Relaxed surfaces of MoTa3W12N24 (P63/mcm)

Miller indices refer to the conventional cell with roughly a = 5.0 Å, c = 41.2 Å. A slab's termination, or an adsorbate's site, needn't be the most stable one. Unless it was free, the lattice is the bulk crystal's, which may come from another functional.

A (0001) slab with MoN2 beyond the crystal's formula (3 Mo, 50 N, 6 Ta and 24 W atoms), relaxed in r2SCAN:
83
Lattice="4.9971 0 0 -2.4986 4.3276 0 0 0 58.8343" pbc="T T F"
N 4.967 0 7.335
Mo 4.961 0 8.975
N 3.318 0 10.124
N 0.784 1.422 10.124
N 3.283 2.905 10.124
W 1.673 0 11.382
W 4.105 1.481 11.382
W 1.606 2.847 11.382
N 3.348 0 12.634
N 0.769 1.396 12.634
N 3.267 2.932 12.634
Ta 4.96 0 13.985
N 1.578 0 15.279
N 4.153 1.398 15.279
N 1.655 2.929 15.279
W 3.23 0 16.534
W 0.829 1.499 16.534
W 3.327 2.829 16.534
N 1.574 0 17.781
N 4.155 1.395 17.781
N 1.657 2.933 17.781
Ta 4.961 0 19.111
N 3.349 0 20.426
N 0.77 1.396 20.426
N 3.268 2.931 20.426
W 1.694 0 21.678
W 4.096 1.499 21.678
W 1.597 2.829 21.678
N 3.349 0 22.929
N 0.77 1.396 22.929
N 3.269 2.931 22.929
Ta 4.961 0 24.237
N 1.578 0 25.572
N 4.154 1.398 25.572
N 1.656 2.93 25.572
W 3.242 0 26.829
W 0.823 1.489 26.829
W 3.322 2.839 26.829
N 1.513 0 28.074
N 4.187 1.342 28.074
N 1.688 2.986 28.074
Mo 4.961 0 29.417
N 1.513 0 30.76
N 4.187 1.342 30.76
N 1.688 2.986 30.76
W 3.242 0 32.005
W 0.823 1.489 32.005
W 3.322 2.839 32.005
N 1.578 0 33.263
N 4.154 1.398 33.263
N 1.656 2.93 33.263
Ta 4.961 0 34.597
N 3.349 0 35.905
N 0.77 1.396 35.905
N 3.269 2.931 35.905
W 1.694 0 37.157
W 4.096 1.499 37.157
W 1.597 2.829 37.157
N 3.349 0 38.408
N 0.77 1.396 38.408
N 3.268 2.931 38.408
Ta 4.961 0 39.723
N 1.574 0 41.053
N 4.155 1.395 41.053
N 1.657 2.933 41.053
W 3.23 0 42.3
W 0.829 1.499 42.3
W 3.327 2.829 42.3
N 1.578 0 43.555
N 4.153 1.398 43.555
N 1.655 2.929 43.555
Ta 4.96 0 44.849
N 3.348 0 46.2
N 0.769 1.396 46.2
N 3.267 2.932 46.2
W 1.673 0 47.453
W 4.105 1.481 47.452
W 1.606 2.847 47.452
N 3.318 0 48.71
N 0.784 1.422 48.71
N 3.283 2.905 48.71
Mo 4.961 0 49.86
N 4.967 0 51.499

A (0001) slab with Mo2N2 beyond the crystal's formula (6 Mo, 98 N, 12 Ta and 48 W atoms), relaxed in r2SCAN:
164
Lattice="4.9971 0 0 0 8.6552 0 0 0 58.8343" pbc="T T F"
N 2.482 4.335 7.315
Mo 2.51 4.341 8.966
Mo 4.996 0.014 9.188
N 3.304 0.015 10.014
N 0.84 1.463 10.038
N 0.84 7.221 10.038
N 3.339 2.91 10.083
N 0.867 4.342 10.094
N 3.339 5.774 10.082
W 1.723 0.015 11.369
W 4.145 1.504 11.363
W 1.667 2.88 11.362
W 4.21 4.342 11.354
W 1.667 5.804 11.362
W 4.145 7.18 11.363
N 3.399 0.014 12.602
N 0.808 1.396 12.602
N 3.317 2.944 12.613
N 0.913 4.342 12.616
N 3.317 5.741 12.613
N 0.808 7.288 12.602
Ta 2.509 4.342 14.048
Ta 0.015 0.014 14.051
N 1.639 0.014 15.259
N 4.196 1.423 15.26
N 1.699 2.934 15.261
N 4.138 4.342 15.262
N 1.699 5.75 15.261
N 4.196 7.261 15.26
W 3.287 0.014 16.531
W 0.874 1.507 16.531
W 3.373 2.849 16.532
W 0.787 4.342 16.532
W 3.373 5.834 16.532
W 0.874 7.177 16.531
N 1.624 0.014 17.777
N 4.204 1.409 17.777
N 1.706 2.946 17.777
N 4.123 4.342 17.778
N 1.706 5.737 17.777
N 4.204 7.274 17.777
Ta 0.013 0.014 19.124
Ta 2.511 4.342 19.126
N 3.394 0.014 20.421
N 0.82 1.413 20.421
N 3.318 2.943 20.421
N 0.895 4.342 20.421
N 3.318 5.741 20.421
N 0.82 7.271 20.421
W 1.742 0.014 21.676
W 4.145 1.512 21.676
W 1.646 2.844 21.676
W 4.24 4.342 21.676
W 1.646 5.839 21.676
W 4.145 7.172 21.676
N 3.397 0.014 22.927
N 0.818 1.411 22.927
N 3.317 2.945 22.927
N 0.898 4.342 22.927
N 3.317 5.738 22.927
N 0.818 7.273 22.927
Ta 0.012 0.014 24.239
Ta 2.511 4.342 24.239
N 1.627 0.014 25.57
N 4.202 1.412 25.57
N 1.703 2.944 25.57
N 4.125 4.342 25.57
N 1.703 5.74 25.57
N 4.202 7.271 25.57
W 3.29 0.014 26.829
W 0.871 1.503 26.829
W 3.37 2.854 26.829
W 0.792 4.342 26.829
W 3.37 5.83 26.829
W 0.871 7.181 26.829
N 1.561 0.014 28.074
N 4.234 1.356 28.074
N 1.735 3 28.074
N 4.06 4.342 28.074
N 1.736 5.684 28.074
N 4.234 7.328 28.074
Mo 0.012 0.014 29.417
Mo 2.511 4.342 29.417
N 1.561 0.014 30.76
N 4.234 1.356 30.761
N 1.735 3 30.761
N 4.06 4.342 30.76
N 1.736 5.684 30.76
N 4.234 7.328 30.76
W 3.29 0.014 32.006
W 0.871 1.503 32.005
W 3.37 2.854 32.005
W 0.792 4.342 32.006
W 3.37 5.83 32.005
W 0.871 7.181 32.005
N 1.627 0.014 33.264
N 4.202 1.412 33.264
N 1.703 2.944 33.264
N 4.125 4.342 33.264
N 1.703 5.74 33.264
N 4.202 7.271 33.264
Ta 0.012 0.014 34.595
Ta 2.511 4.342 34.595
N 3.397 0.014 35.907
N 0.818 1.411 35.907
N 3.317 2.945 35.907
N 0.898 4.342 35.907
N 3.317 5.738 35.907
N 0.818 7.273 35.907
W 1.742 0.014 37.158
W 4.145 1.512 37.158
W 1.646 2.844 37.158
W 4.24 4.342 37.158
W 1.646 5.839 37.158
W 4.145 7.172 37.158
N 3.394 0.014 38.414
N 0.82 1.413 38.413
N 3.318 2.943 38.413
N 0.895 4.342 38.414
N 3.318 5.741 38.413
N 0.82 7.271 38.413
Ta 0.013 0.014 39.71
Ta 2.511 4.342 39.708
N 1.624 0.014 41.057
N 4.204 1.409 41.057
N 1.706 2.946 41.057
N 4.123 4.342 41.056
N 1.706 5.737 41.057
N 4.204 7.274 41.057
W 3.287 0.014 42.304
W 0.874 1.507 42.304
W 3.373 2.849 42.303
W 0.787 4.342 42.303
W 3.373 5.834 42.303
W 0.874 7.177 42.304
N 1.639 0.014 43.575
N 4.196 1.423 43.574
N 1.699 2.934 43.574
N 4.138 4.342 43.572
N 1.699 5.75 43.574
N 4.196 7.261 43.574
Ta 0.015 0.014 44.784
Ta 2.509 4.342 44.786
N 3.399 0.014 46.232
N 0.808 1.396 46.232
N 3.317 2.944 46.222
N 0.913 4.342 46.219
N 3.317 5.741 46.222
N 0.808 7.288 46.232
W 1.723 0.015 47.465
W 4.145 1.504 47.471
W 1.667 2.88 47.472
W 4.21 4.342 47.48
W 1.667 5.804 47.472
W 4.145 7.18 47.471
N 0.867 4.342 48.74
N 3.304 0.015 48.82
N 0.84 1.463 48.796
N 3.339 2.91 48.751
N 3.339 5.774 48.752
N 0.84 7.221 48.796
Mo 4.996 0.014 49.646
Mo 2.51 4.341 49.868
N 2.482 4.335 51.52

A (0001) slab (4 Mo, 96 N, 12 Ta and 48 W atoms), relaxed in r2SCAN:
160
Lattice="4.9971 0 0 0 8.6552 0 0 0 56.1484" pbc="T T F"
Mo 4.983 0 7.942
N 3.283 0 8.694
N 0.834 1.462 8.69
N 0.834 7.194 8.69
N 3.325 2.885 8.849
N 3.325 5.771 8.849
N 0.864 4.328 8.854
W 1.668 2.884 9.99
W 4.207 4.328 9.97
W 1.668 5.771 9.99
W 1.722 0 10.059
W 4.107 1.529 10.053
W 4.107 7.126 10.053
N 3.389 0 11.266
N 0.795 1.375 11.253
N 3.298 2.93 11.304
N 0.905 4.328 11.29
N 3.298 5.725 11.304
N 0.795 7.28 11.253
Ta 2.488 4.328 12.638
Ta 0.012 0 12.688
N 1.627 0 13.918
N 4.188 1.406 13.924
N 1.691 2.929 13.935
N 4.114 4.328 13.94
N 1.691 5.727 13.935
N 4.188 7.25 13.924
W 3.273 0 15.19
W 0.866 1.498 15.189
W 3.363 2.833 15.189
W 0.769 4.328 15.189
W 3.363 5.823 15.189
W 0.866 7.158 15.189
N 1.613 0 16.431
N 4.194 1.393 16.434
N 1.693 2.931 16.439
N 4.11 4.328 16.442
N 1.693 5.725 16.439
N 4.194 7.262 16.434
Ta 0.002 0 17.776
Ta 2.498 4.328 17.768
N 3.385 0 19.079
N 0.808 1.398 19.08
N 3.305 2.932 19.083
N 0.887 4.328 19.083
N 3.305 5.724 19.083
N 0.808 7.257 19.08
W 1.731 0 20.333
W 4.133 1.498 20.333
W 1.635 2.829 20.334
W 4.23 4.328 20.334
W 1.635 5.826 20.334
W 4.133 7.157 20.333
N 3.386 0 21.584
N 0.807 1.396 21.584
N 3.306 2.931 21.586
N 0.887 4.328 21.586
N 3.306 5.725 21.586
N 0.807 7.259 21.584
Ta 0.001 0 22.895
Ta 2.5 4.328 22.894
N 1.616 0 24.226
N 4.191 1.398 24.227
N 1.693 2.93 24.228
N 4.113 4.328 24.228
N 1.693 5.725 24.228
N 4.191 7.257 24.227
W 3.279 0 25.485
W 0.86 1.489 25.485
W 3.359 2.839 25.486
W 0.781 4.328 25.486
W 3.359 5.816 25.486
W 0.86 7.167 25.485
N 1.55 0 26.73
N 4.223 1.342 26.73
N 1.725 2.986 26.73
N 4.048 4.328 26.731
N 1.725 5.669 26.73
N 4.223 7.313 26.73
Mo 0.001 0 28.072
Mo 2.5 4.328 28.076
N 1.55 0 29.417
N 4.223 1.341 29.418
N 1.725 2.986 29.418
N 4.049 4.328 29.419
N 1.725 5.67 29.418
N 4.223 7.314 29.418
W 3.279 0 30.663
W 0.86 1.488 30.663
W 3.359 2.839 30.663
W 0.781 4.328 30.663
W 3.359 5.816 30.663
W 0.86 7.167 30.663
N 1.615 0 31.92
N 4.191 1.398 31.921
N 1.692 2.929 31.922
N 4.114 4.328 31.922
N 1.692 5.726 31.922
N 4.191 7.258 31.921
Ta 0.001 0 33.255
Ta 2.5 4.328 33.253
N 3.385 0 34.562
N 0.807 1.397 34.563
N 3.306 2.932 34.564
N 0.887 4.328 34.564
N 3.306 5.724 34.564
N 0.807 7.258 34.563
W 1.731 0 35.814
W 4.133 1.498 35.814
W 1.634 2.829 35.815
W 4.23 4.328 35.815
W 1.634 5.826 35.815
W 4.133 7.157 35.814
N 3.385 0 37.065
N 0.807 1.396 37.066
N 3.307 2.93 37.069
N 0.886 4.328 37.07
N 3.307 5.726 37.069
N 0.807 7.259 37.066
Ta 0 0 38.381
Ta 2.5 4.328 38.372
N 1.611 0 39.707
N 4.192 1.397 39.709
N 1.695 2.934 39.714
N 4.111 4.328 39.717
N 1.695 5.721 39.714
N 4.192 7.258 39.709
W 3.267 0 40.959
W 0.864 1.495 40.959
W 3.365 2.83 40.96
W 0.775 4.328 40.959
W 3.365 5.825 40.96
W 0.864 7.16 40.959
N 1.616 0 42.209
N 4.189 1.399 42.213
N 1.69 2.922 42.225
N 4.126 4.328 42.23
N 1.69 5.733 42.225
N 4.189 7.256 42.213
Ta 4.986 0 43.511
Ta 2.51 4.328 43.46
N 0.799 1.397 44.845
N 0.799 7.258 44.845
N 3.404 0 44.858
N 3.293 2.952 44.895
N 0.89 4.328 44.883
N 3.293 5.703 44.895
W 1.608 2.798 46.095
W 4.22 4.328 46.089
W 1.608 5.857 46.095
W 1.708 0 46.179
W 4.166 1.444 46.158
W 4.166 7.212 46.158
N 3.362 0 47.294
N 0.826 1.443 47.3
N 0.826 7.212 47.3
N 3.333 2.866 47.459
N 0.785 4.328 47.454
N 3.333 5.789 47.459
Mo 2.484 4.328 48.207
